Relaxed structures: P21/c XeF4(10-2) on Pnma CaZrO3(001)

1 cell of XeF4(10-2) on 1 of CaZrO3(001), with [010] along [100]; the film is strained by +2.1% and −2.2% in the plane and −0.5% along its normal. The learned potential PET-MAD placed the film on the substrate, for up to three pairs of terminations. DFT then relaxed up to 6 Å on each side of the interface, with the rest of the substrate held and the rest of the film rigid, and the same atoms of each slab alone.

The interface (14 Ca, 48 F, 42 O, 12 Xe and 14 Zr atoms), relaxed in r2SCAN+rVV10:
130
Lattice="5.7655 0 0 0 7.9986 0 0 0 53.76" pbc="T T F"
O 2.029 0.068 6.945
O 2.03 3.935 6.947
O 5.543 6.001 7.136
Ca 3.173 6.002 7.454
Ca 3.115 2.001 7.667
O 5.495 2.001 7.734
Zr 0.277 4.067 7.773
Zr 0.278 7.933 7.773
O 4.092 4.366 8.876
O 4.093 7.634 8.876
O 1.03 4.343 9.579
O 1.03 7.654 9.578
O 2.599 2 9.9
Zr 2.924 0.001 10.507
Zr 2.924 3.998 10.507
Ca 5.446 5.999 10.49
Ca 0.325 2 10.665
O 3.122 5.999 11.12
O 4.588 0.486 11.662
O 4.587 3.514 11.662
O 1.732 0.454 12.227
O 1.732 3.545 12.227
O 0.239 5.999 12.726
Ca 3.185 2 13.248
Zr 0 0 13.323
Zr 0 3.999 13.323
Ca 2.581 5.999 13.398
O 5.527 2 13.92
O 4.034 4.454 14.419
O 4.034 7.544 14.419
O 1.151 4.454 15.013
O 1.151 7.544 15.013
O 2.644 2 15.512
Ca 5.464 5.999 16.034
Zr 2.883 0 16.109
Zr 2.883 3.999 16.109
Ca 0.302 2 16.184
O 3.122 5.999 16.706
O 4.615 0.454 17.205
O 4.615 3.545 17.205
O 1.732 0.454 17.799
O 1.732 3.545 17.799
O 0.239 5.999 18.298
Ca 3.185 2 18.82
Zr 0 0 18.895
Zr 0 3.999 18.895
Ca 2.581 5.999 18.97
O 5.527 2 19.492
O 4.034 4.454 19.991
O 4.034 7.544 19.991
O 1.18 4.438 20.6
O 1.181 7.531 20.56
O 2.67 2.016 21.092
Ca 5.47 6.007 21.613
Ca 0.347 2.032 21.71
Zr 2.926 4.006 21.698
Zr 2.861 7.997 21.694
O 3.107 6.006 22.332
O 4.737 0.383 22.559
O 4.787 3.755 22.663
O 1.745 0.479 23.372
O 1.859 3.507 23.459
O 0.286 6.032 23.946
Zr 5.567 0.029 24.323
Zr 0.103 3.961 24.373
Ca 2.605 6.046 24.633
Ca 2.98 1.802 24.804
O 5.426 2.058 24.86
O 3.916 7.718 25.288
O 4.11 4.457 25.728
F 1.335 0.077 26.048
F 1.327 4.489 25.981
F 3.056 2.214 27.104
Xe 4.093 3.977 27.578
F 2.138 6.256 27.882
F 5.018 5.639 28.068
Xe 1.176 7.92 28.125
F 0.247 1.602 28.453
F 3.94 0.023 29.39
F 1.32 4.09 29.396
F 4.165 3.501 29.572
F 1.088 7.435 29.979
F 2.118 1.822 30.762
F 3.178 5.8 30.84
Xe 1.199 3.49 31.25
Xe 4.08 7.47 31.287
F 4.985 1.157 31.731
F 0.323 5.182 31.729
F 3.961 3.585 32.731
F 1.338 7.585 32.727
F 1.087 2.873 33.134
F 4.22 6.867 33.137
F 3.222 1.224 34.116
F 2.087 5.22 34.101
Xe 4.094 2.935 34.589
Xe 1.206 6.922 34.581
F 0.321 0.625 35.055
F 4.971 4.638 35.06
F 1.338 2.986 36.033
F 3.961 6.985 36.037
F 4.22 2.268 36.443
F 1.087 6.273 36.441
F 2.087 0.622 37.407
F 3.222 4.624 37.422
Xe 1.206 2.323 37.887
Xe 4.094 6.335 37.895
F 4.971 0.039 38.366
F 0.321 4.025 38.361
F 3.961 2.386 39.343
F 1.338 6.386 39.339
F 1.087 1.674 39.747
F 4.22 5.668 39.749
F 3.255 0.113 40.848
F 2.053 4.126 40.821
Xe 4.087 1.862 41.247
Xe 1.2 5.858 41.242
F 4.926 3.595 41.675
F 0.349 7.586 41.668
F 1.293 2.023 42.729
F 3.983 5.983 42.741
F 4.217 1.372 43.169
F 1.084 5.348 43.161
F 2.042 7.785 44.193
F 3.265 3.763 44.294
Xe 1.222 1.528 44.646
Xe 4.062 5.534 44.67
F 0.387 3.265 45.09
F 4.885 7.291 45.07
F 1.222 1.001 46.531
F 4.115 5.072 46.57

The strained slab of P21/c XeF4(10-2) alone (48 F and 12 Xe atoms), relaxed in r2SCAN+rVV10:
60
Lattice="5.7655 0 0 0 7.9986 0 0 0 34.56" pbc="T T F"
F 1.231 1.215 7.002
F 3.986 5.191 6.989
F 3.312 2.928 8.409
F 1.926 6.938 8.393
Xe 1.161 0.682 8.867
Xe 4.076 4.677 8.859
F 0.408 2.441 9.323
F 4.831 6.44 9.292
F 3.954 0.869 10.413
F 1.298 4.873 10.409
F 1.067 0.14 10.762
F 4.188 4.151 10.757
F 2.035 2.595 11.837
F 3.231 6.595 11.848
Xe 4.079 0.305 12.293
Xe 1.187 4.303 12.289
F 4.93 2.014 12.744
F 0.338 6.01 12.752
F 1.325 0.456 13.76
F 3.948 4.455 13.764
F 1.073 3.743 14.168
F 4.207 7.736 14.171
F 3.209 2.094 15.149
F 2.073 6.09 15.135
Xe 4.081 3.805 15.622
Xe 1.192 7.792 15.614
F 0.308 1.495 16.089
F 4.958 5.507 16.094
F 1.325 3.856 17.067
F 3.948 7.855 17.071
F 4.207 3.138 17.477
F 1.073 7.143 17.474
F 2.073 1.491 18.441
F 3.209 5.494 18.456
Xe 1.192 3.193 18.921
Xe 4.081 7.205 18.928
F 4.958 0.909 19.4
F 0.308 4.895 19.395
F 3.948 3.256 20.377
F 1.325 7.256 20.373
F 1.073 2.544 20.781
F 4.207 6.538 20.783
F 3.242 0.983 21.882
F 2.04 4.996 21.855
Xe 4.074 2.732 22.281
Xe 1.186 6.728 22.276
F 0.336 0.457 22.702
F 4.912 4.465 22.709
F 1.28 2.892 23.763
F 3.97 6.852 23.775
F 4.204 2.241 24.203
F 1.07 6.218 24.195
F 2.029 0.656 25.227
F 3.252 4.633 25.328
Xe 1.209 2.397 25.68
Xe 4.049 6.404 25.704
F 4.871 0.162 26.104
F 0.374 4.135 26.124
F 1.209 1.871 27.565
F 4.102 5.942 27.604
